Relaxed point defects in CaSiO3 (C2/c)

Each is one defect in a periodic cell, named by the atoms that it adds and removes. Nearby atoms may have rearranged, and its site needn't be the most stable one. Unless it was free, the lattice is the bulk crystal's, which may come from another functional.

One interstitial Cl atom (Ca36ClO108Si36, charge -1), loosely relaxed in r2SCAN:
181
Lattice="-10.2391 -5.9229 -0.0015 -10.2391 5.9229 -0.0015 0.2263 0 -19.5882" pbc="T T T"
Ca -13.335 -3.989 -19.563
Ca -3.307 -1.967 -19.585
Ca -13.405 -0.037 -19.575
Ca -6.63 0.045 -19.581
Ca -9.956 1.978 -19.579
Ca -20.234 0.005 -19.513
Ca -16.776 1.933 -19.508
Ca -6.689 3.971 -19.526
O -9.068 -3.944 -18.709
O -12.462 1.84 -18.681
O -2.136 0.126 -18.561
O -15.581 0.215 -18.596
O -8.877 0.287 -18.572
O -5.541 1.857 -18.643
O -12.004 -2.138 -18.478
O -5.303 -2.027 -18.474
O -8.724 3.71 -18.525
O -9.303 -1.866 -17.259
Si -8.767 -3.461 -17.2
O -13.699 -0.725 -17.202
Si -8.617 -0.377 -17.155
Si -12.125 2.373 -17.212
Si -5.196 2.403 -17.18
O -10.489 2.537 -17.174
O -12.79 3.903 -17.156
O -13.781 -3.394 -17.109
O -7.111 -3.236 -17.063
Si -12.761 -2.07 -17.083
O -15.997 -1.961 -17.144
Si -6.036 -1.975 -17.065
O -6.962 -0.598 -17.095
Si -1.846 -0.515 -17.136
Si -15.353 -0.415 -17.146
Si -9.403 3.827 -17.08
O -10.452 5.133 -17.108
Cl -18.021 -0.013 -16.96
O -9.398 -3.907 -15.804
O -12.486 1.74 -15.799
O -5.644 1.775 -15.792
O -2.201 0.109 -15.722
O -15.499 0.234 -15.697
O -9.01 0.173 -15.716
O -12.166 -2.044 -15.598
O -5.351 -2.023 -15.621
O -8.834 3.631 -15.588
Ca -10.051 -5.821 -14.761
Ca -10.052 -1.935 -14.709
Ca -13.43 0.018 -14.68
Ca -6.653 0.049 -14.679
Ca -16.807 1.832 -14.745
Ca -10.146 1.87 -14.714
Ca -3.216 1.853 -14.668
Ca -6.683 3.849 -14.743
Ca -13.487 3.878 -14.69
O -7.955 -2.024 -13.753
O -14.828 -2.059 -13.728
O -17.954 0.158 -13.687
O -11.415 3.861 -13.734
O -11.124 0.125 -13.631
O -4.323 0.144 -13.639
O -14.432 1.781 -13.557
O -11.145 -4.236 -13.538
O -7.604 1.747 -13.542
O -6.284 -3.342 -12.252
Si -14.17 -2.02 -12.279
Si -7.314 -2.032 -12.296
Si -18.331 -0.447 -12.266
Si -10.725 3.908 -12.302
O -9.739 5.245 -12.293
Si -11.502 -3.55 -12.16
O -13.154 -3.336 -12.197
O -10.857 -2.016 -12.205
O -4.012 -1.974 -12.168
O -13.16 -0.695 -12.247
O -6.331 -0.691 -12.219
Si -11.509 -0.485 -12.222
Si -4.684 -0.453 -12.217
Si -14.871 2.404 -12.169
Si -8.051 2.407 -12.177
O -9.705 2.59 -12.245
O -7.431 3.951 -12.22
O -8.071 -2.054 -10.897
O -14.905 -1.987 -10.869
O -11.449 3.924 -10.882
O -11.187 0.149 -10.801
O -18.027 0.187 -10.839
O -4.369 0.192 -10.8
O -11.178 -4.093 -10.69
O -14.573 1.834 -10.705
O -7.751 1.859 -10.701
Ca -6.785 -3.971 -9.813
Ca -10.053 -1.965 -9.786
Ca -16.904 -1.94 -9.789
Ca -13.56 -0.02 -9.802
Ca -6.704 0.01 -9.798
Ca -10.187 1.946 -9.815
Ca -3.37 1.96 -9.79
Ca -13.457 3.97 -9.787
Ca -10.135 5.909 -9.812
O -5.68 -1.828 -8.858
O -12.507 -1.831 -8.846
O -15.903 -0.174 -8.762
O -9.052 -0.181 -8.767
O -2.238 -0.178 -8.761
O -9.085 4.099 -8.848
O -8.763 -3.909 -8.684
O -12.176 2.022 -8.695
O -5.36 2.016 -8.685
O -12.814 -3.94 -7.361
Si -12.182 -2.4 -7.391
Si -5.363 -2.397 -7.402
O -16.232 1.987 -7.368
O -9.405 1.984 -7.371
Si -8.774 3.524 -7.393
O -10.505 -5.247 -7.323
Si -9.513 -3.913 -7.288
O -10.529 -2.594 -7.332
Si -15.574 0.461 -7.347
Si -8.745 0.456 -7.346
Si -1.915 0.455 -7.344
O -13.922 0.68 -7.337
O -7.095 0.682 -7.312
Si -12.93 2.014 -7.3
Si -6.104 2.017 -7.285
O -13.948 3.332 -7.342
O -7.122 3.335 -7.325
O -12.579 -1.762 -5.994
O -5.762 -1.76 -6.005
O -9.179 4.159 -5.996
O -15.937 -0.143 -5.925
O -9.124 -0.149 -5.928
O -2.288 -0.149 -5.926
O -8.862 -3.902 -5.83
O -12.279 2.028 -5.842
O -5.448 2.035 -5.829
Ca -13.592 -3.905 -4.891
Ca -6.77 -3.895 -4.886
Ca -16.992 -1.872 -4.891
Ca -10.184 -1.873 -4.887
Ca -3.343 -1.88 -4.901
Ca -6.767 -0.051 -4.895
Ca -13.588 -0.039 -4.894
Ca -10.188 2.033 -4.891
Ca -10.172 5.881 -4.89
O -11.475 -3.905 -3.978
O -14.896 2.041 -3.983
O -8.079 2.046 -3.975
O -4.418 -0.17 -3.862
O -11.261 -0.143 -3.854
O -14.584 -1.76 -3.789
O -7.779 -1.78 -3.801
O -18.047 -0.155 -3.835
O -11.189 4.158 -3.805
O -9.844 -5.255 -2.469
Si -10.84 -3.926 -2.509
O -9.828 -2.601 -2.459
O -13.284 0.698 -2.457
O -6.441 0.682 -2.499
Si -14.272 2.037 -2.509
Si -7.425 2.023 -2.516
O -4.126 1.972 -2.456
O -13.243 3.347 -2.463
O -6.405 3.337 -2.466
O -7.543 -3.94 -2.405
Si -14.99 -2.409 -2.395
Si -8.174 -2.401 -2.391
Si -4.793 0.449 -2.449
Si -18.434 0.453 -2.419
Si -11.632 0.469 -2.436
O -10.967 1.995 -2.431
Si -11.592 3.54 -2.396
O -11.615 -3.935 -1.132
O -8.172 2.014 -1.121
O -15.057 2.075 -1.137
O -7.86 -1.797 -0.952
O -18.127 -0.169 -0.99
O -11.312 -0.167 -1.022
O -4.491 -0.167 -1.021
O -11.268 4.122 -0.951
O -14.664 -1.866 -0.935
Ca -10.286 -1.935 -0.015

One interstitial Cl atom (Ca36ClO108Si36, charge +1), loosely relaxed in r2SCAN:
181
Lattice="-10.2391 -5.9229 -0.0015 -10.2391 5.9229 -0.0015 0.2263 0 -19.5882" pbc="T T T"
O -8.842 -4.064 -18.845
O -12.35 1.744 -18.653
O -5.599 1.817 -18.654
O -2.156 0.144 -18.552
O -15.745 0.183 -18.551
O -8.796 0.279 -18.586
O -5.25 -2.02 -18.51
O -12.051 -1.909 -18.492
O -8.697 4.039 -18.471
Si -8.532 -3.496 -17.405
O -9.105 -1.96 -17.348
O -13.832 -3.334 -17.223
O -16.124 -1.992 -17.169
Si -8.525 -0.412 -17.195
Si -12.06 2.345 -17.206
Si -5.249 2.392 -17.212
O -12.742 3.855 -17.224
O -6.937 -3.373 -17.09
Si -12.866 -2.004 -17.149
Si -5.928 -2.024 -17.078
Si -15.48 -0.459 -17.13
Si -1.904 -0.52 -17.133
O -10.409 2.59 -17.149
Si -9.442 3.942 -17.072
O -13.826 -0.682 -17.025
O -6.893 -0.665 -17.042
O -10.492 5.228 -17.015
O -9.093 -4.37 -16.121
Cl -10.774 -3.548 -16.019
O -9.017 0.158 -15.787
O -12.427 1.721 -15.787
O -5.597 1.777 -15.787
O -2.403 0.006 -15.717
O -15.867 0.13 -15.704
O -12.201 -2.115 -15.648
O -5.278 -2.081 -15.624
O -8.772 3.891 -15.618
Ca -6.569 0.036 -14.671
Ca -13.558 0.078 -14.664
Ca -10.058 1.947 -14.708
Ca -13.469 3.899 -14.659
Ca -6.656 3.858 -14.709
Ca -3.305 1.794 -14.611
Ca -16.787 1.882 -14.628
Ca -10.13 5.848 -14.59
Ca -9.968 -1.524 -14.545
O -14.803 -2.02 -13.758
O -7.913 -2.015 -13.783
O -18.076 0.242 -13.656
O -11.344 3.877 -13.746
O -4.402 0.134 -13.612
O -11.114 0.22 -13.596
O -7.661 1.724 -13.601
O -14.522 1.77 -13.566
O -11.29 -4.482 -13.393
O -10.923 -2.04 -12.378
Si -14.188 -1.981 -12.281
Si -7.341 -2.04 -12.278
O -13.179 -0.649 -12.291
Si -10.729 3.863 -12.262
O -7.435 3.952 -12.333
O -13.205 -3.312 -12.171
O -6.307 -3.343 -12.232
O -4.026 -1.985 -12.194
O -6.362 -0.705 -12.154
Si -11.536 -0.487 -12.225
Si -4.714 -0.472 -12.178
Si -18.347 -0.449 -12.247
Si -14.895 2.402 -12.152
Si -8.041 2.401 -12.21
O -9.698 2.558 -12.246
O -9.75 5.201 -12.184
Si -11.557 -3.577 -12.133
O -8.182 -2.119 -10.949
O -14.944 -1.911 -10.892
O -11.52 3.805 -10.898
O -17.982 0.139 -10.821
O -11.171 0.059 -10.788
O -4.361 0.176 -10.779
O -14.575 1.826 -10.706
O -7.689 1.88 -10.745
O -11.197 -3.997 -10.633
Ca -10.111 -5.878 -9.764
Ca -6.798 -3.982 -9.785
Ca -16.92 -1.921 -9.777
Ca -13.602 -0.026 -9.754
Ca -10.206 1.912 -9.797
Ca -3.367 1.962 -9.758
Ca -13.464 3.959 -9.751
Ca -10.082 -1.944 -9.747
Ca -6.664 0.068 -9.741
O -5.704 -1.839 -8.865
O -9.114 4.093 -8.87
O -12.548 -1.827 -8.825
O -15.905 -0.164 -8.753
O -9.024 -0.159 -8.79
O -2.222 -0.173 -8.771
O -8.779 -3.961 -8.683
O -12.187 1.985 -8.689
O -5.368 2.024 -8.69
O -12.826 -3.947 -7.361
O -10.538 -2.596 -7.367
Si -12.194 -2.408 -7.384
Si -5.373 -2.397 -7.404
Si -8.736 0.461 -7.356
O -16.248 1.989 -7.357
O -9.412 1.982 -7.383
O -13.957 3.325 -7.365
O -7.137 3.352 -7.351
Si -8.793 3.528 -7.41
O -10.518 -5.249 -7.296
Si -9.525 -3.917 -7.282
Si -1.928 0.447 -7.339
Si -15.588 0.462 -7.329
O -13.936 0.674 -7.311
O -7.088 0.7 -7.309
Si -12.939 2.006 -7.291
Si -6.108 2.045 -7.284
O -12.564 -1.783 -5.974
O -5.751 -1.752 -6.006
O -9.196 4.154 -6.009
O -9.115 -0.159 -5.949
O -2.316 -0.159 -5.929
O -15.957 -0.14 -5.911
O -8.875 -3.872 -5.827
O -12.294 2.042 -5.832
O -5.454 2.081 -5.83
Ca -13.595 -3.887 -4.893
Ca -6.771 -3.895 -4.901
Ca -17.032 -1.867 -4.905
Ca -10.173 -1.876 -4.908
Ca -3.387 -1.872 -4.907
Ca -13.581 -0.047 -4.903
Ca -6.781 -0.04 -4.904
Ca -10.183 2.047 -4.912
Ca -10.186 5.885 -4.899
O -11.488 -3.924 -3.958
O -14.906 2.024 -3.964
O -8.079 2.034 -3.978
O -4.465 -0.153 -3.874
O -18.113 -0.138 -3.887
O -11.217 -0.14 -3.882
O -14.554 -1.753 -3.775
O -7.772 -1.771 -3.813
O -11.171 4.184 -3.789
Si -10.846 -3.914 -2.497
O -9.823 -2.596 -2.466
Si -18.444 0.452 -2.454
Si -11.584 0.469 -2.468
Si -4.811 0.457 -2.455
O -13.237 0.677 -2.483
Si -14.23 2.009 -2.523
Si -7.439 2.044 -2.517
O -13.232 3.338 -2.477
O -6.404 3.348 -2.492
O -9.855 -5.246 -2.41
O -7.537 -3.943 -2.435
Si -14.992 -2.399 -2.398
Si -8.17 -2.401 -2.414
O -6.461 0.696 -2.437
O -10.941 2 -2.447
O -4.135 1.976 -2.433
Si -11.579 3.534 -2.405
O -11.604 -3.867 -1.1
O -18.079 -0.19 -1.051
O -14.95 1.997 -1.106
O -8.194 2.104 -1.122
O -7.847 -1.822 -0.963
O -4.471 -0.175 -1.035
O -11.254 -0.146 -1.041
O -14.694 -1.863 -0.92
O -11.283 4.082 -0.931
Ca -10.301 -1.943 -0.09
Ca -13.645 -0.004 -0.059
Ca -16.937 1.922 -0.083
Ca -3.469 -1.966 -0.035
Ca -6.791 -0.015 -0.042
Ca -10.176 1.948 -0.016
Ca -3.369 1.891 -0.033
Ca -6.915 3.95 -0.022
Ca -10.206 5.89 -0.01

One interstitial Cl atom (Ca36ClO108Si36, atomic moments summing to 0.9 μB), relaxed in r2SCAN:
181
Lattice="-10.2391 -5.9229 -0.0015 -10.2391 5.9229 -0.0015 0.2263 0 -19.5882" pbc="T T T"
Ca -13.335 -0.088 -19.585
Ca -6.598 0.014 -19.58
Ca -16.745 1.921 -19.557
O -9.136 -3.893 -18.707
O -12.417 1.796 -18.69
O -5.528 1.85 -18.659
O -15.5 0.203 -18.626
O -8.927 0.215 -18.569
O -2.143 0.156 -18.563
O -12.032 -2.063 -18.505
O -5.294 -2.031 -18.49
O -8.555 3.741 -18.342
Cl -18.051 -0.158 -17.335
Si -8.768 -3.442 -17.212
O -15.966 -1.958 -17.172
Si -1.865 -0.517 -17.152
Si -15.315 -0.421 -17.168
Si -12.101 2.364 -17.233
Si -5.186 2.402 -17.197
O -10.447 2.548 -17.226
O -12.775 3.887 -17.206
O -13.77 -3.392 -17.13
O -7.102 -3.293 -17.133
Si -12.743 -2.074 -17.081
Si -6.038 -2.01 -17.087
O -9.33 -1.878 -17.123
O -13.673 -0.71 -17.092
O -6.979 -0.642 -17.111
Si -8.626 -0.383 -17.128
O -10.467 5.142 -17.121
Si -9.446 3.848 -16.985
O -9.24 -4.062 -15.823
O -15.634 0.258 -15.765
O -12.435 1.75 -15.805
O -5.651 1.781 -15.812
O -2.23 0.074 -15.726
O -8.975 0.235 -15.711
O -12.113 -2.115 -15.616
O -5.368 -2.059 -15.638
O -8.899 3.737 -15.489
Ca -10.095 -5.865 -14.703
Ca -10.052 -2.003 -14.681
Ca -13.462 0.035 -14.694
Ca -6.646 0.048 -14.69
Ca -16.835 1.87 -14.7
Ca -10.154 1.856 -14.666
Ca -3.209 1.852 -14.68
Ca -6.674 3.81 -14.709
Ca -13.504 3.895 -14.693
O -14.815 -2.037 -13.754
O -7.949 -2.039 -13.762
O -11.14 0.101 -13.654
O -4.329 0.142 -13.658
O -17.963 0.15 -13.705
O -11.433 3.873 -13.725
O -11.13 -4.213 -13.559
O -14.467 1.773 -13.58
O -7.594 1.753 -13.552
Si -14.169 -2.019 -12.294
Si -7.317 -2.026 -12.296
O -13.166 -0.691 -12.253
Si -18.33 -0.447 -12.278
O -9.707 2.585 -12.27
Si -10.73 3.905 -12.296
O -9.741 5.241 -12.302
Si -11.505 -3.549 -12.169
O -13.156 -3.339 -12.232
O -6.29 -3.339 -12.247
O -10.858 -2.016 -12.212
O -4.014 -1.977 -12.202
O -6.334 -0.687 -12.237
Si -11.515 -0.487 -12.23
Si -4.686 -0.455 -12.232
Si -14.876 2.403 -12.181
Si -8.051 2.406 -12.184
O -7.432 3.95 -12.237
O -14.913 -2.004 -10.891
O -8.081 -2.042 -10.905
O -18.023 0.186 -10.853
O -11.441 3.913 -10.875
O -11.185 0.155 -10.818
O -4.365 0.184 -10.815
O -11.189 -4.103 -10.706
O -14.561 1.835 -10.723
O -7.756 1.862 -10.709
Ca -6.79 -3.972 -9.812
Ca -10.055 -1.955 -9.785
Ca -16.9 -1.934 -9.791
Ca -13.554 -0.011 -9.797
Ca -6.698 0.02 -9.793
Ca -10.19 1.942 -9.807
Ca -3.372 1.953 -9.796
Ca -13.458 3.969 -9.79
Ca -10.128 5.915 -9.804
O -12.502 -1.833 -8.863
O -5.684 -1.829 -8.87
O -9.077 4.103 -8.858
O -15.894 -0.167 -8.775
O -9.062 -0.168 -8.773
O -2.239 -0.178 -8.767
O -8.775 -3.916 -8.7
O -12.183 2.016 -8.701
O -5.361 2.005 -8.694
O -12.818 -3.937 -7.374
Si -12.185 -2.397 -7.403
Si -5.368 -2.395 -7.411
Si -15.577 0.464 -7.353
Si -8.748 0.462 -7.351
O -16.238 1.989 -7.378
O -9.404 1.993 -7.374
O -13.953 3.336 -7.353
Si -8.766 3.531 -7.401
O -10.51 -5.246 -7.326
Si -9.516 -3.912 -7.297
O -10.532 -2.591 -7.341
Si -1.92 0.457 -7.349
O -13.925 0.684 -7.332
O -7.098 0.683 -7.322
Si -12.932 2.019 -7.302
Si -6.103 2.015 -7.291
O -7.114 3.337 -7.34
O -12.587 -1.76 -6.008
O -5.768 -1.759 -6.012
O -9.166 4.166 -6.002
O -15.947 -0.139 -5.933
O -9.125 -0.139 -5.931
O -2.298 -0.137 -5.927
O -8.862 -3.898 -5.84
O -12.28 2.045 -5.845
O -5.453 2.034 -5.833
Ca -13.589 -3.904 -4.91
Ca -6.767 -3.889 -4.894
Ca -17.004 -1.866 -4.898
Ca -10.187 -1.866 -4.902
Ca -3.36 -1.872 -4.911
Ca -13.594 -0.037 -4.908
Ca -6.779 -0.049 -4.896
Ca -10.181 2.06 -4.906
Ca -10.16 5.892 -4.9
O -11.474 -3.89 -3.987
O -14.881 2.049 -3.992
O -8.089 2.05 -3.953
O -4.456 -0.18 -3.865
O -11.279 -0.145 -3.874
O -14.591 -1.757 -3.801
O -7.794 -1.777 -3.802
O -18.057 -0.146 -3.84
O -11.158 4.179 -3.795
O -9.847 -5.241 -2.456
Si -10.848 -3.912 -2.519
Si -4.81 0.447 -2.452
Si -11.632 0.479 -2.461
O -6.459 0.689 -2.458
Si -7.44 2.032 -2.495
O -4.132 1.967 -2.471
Si -14.258 2.053 -2.52
O -6.405 3.339 -2.455
O -13.218 3.357 -2.469
O -7.55 -3.934 -2.4
O -9.841 -2.589 -2.437
Si -14.989 -2.414 -2.415
Si -8.183 -2.395 -2.39
Si -18.437 0.457 -2.42
O -13.282 0.706 -2.442
O -10.956 1.997 -2.446
Si -11.566 3.548 -2.397
O -15.053 2.126 -1.155
O -11.635 -3.959 -1.142
O -8.183 2.056 -1.09
O -18.113 -0.165 -0.992
O -4.485 -0.164 -1.023
O -11.285 -0.141 -1.04
O -14.66 -1.875 -0.948
O -7.866 -1.794 -0.948
O -11.236 4.101 -0.933
Ca -10.372 -5.787 -0.011
Ca -3.539 -1.985 -0.029
Ca -17.044 -1.934 -0.022
Ca -10.268 -1.888 -0.016
Ca -10.215 1.903 -0.034
Ca -3.363 1.933 0
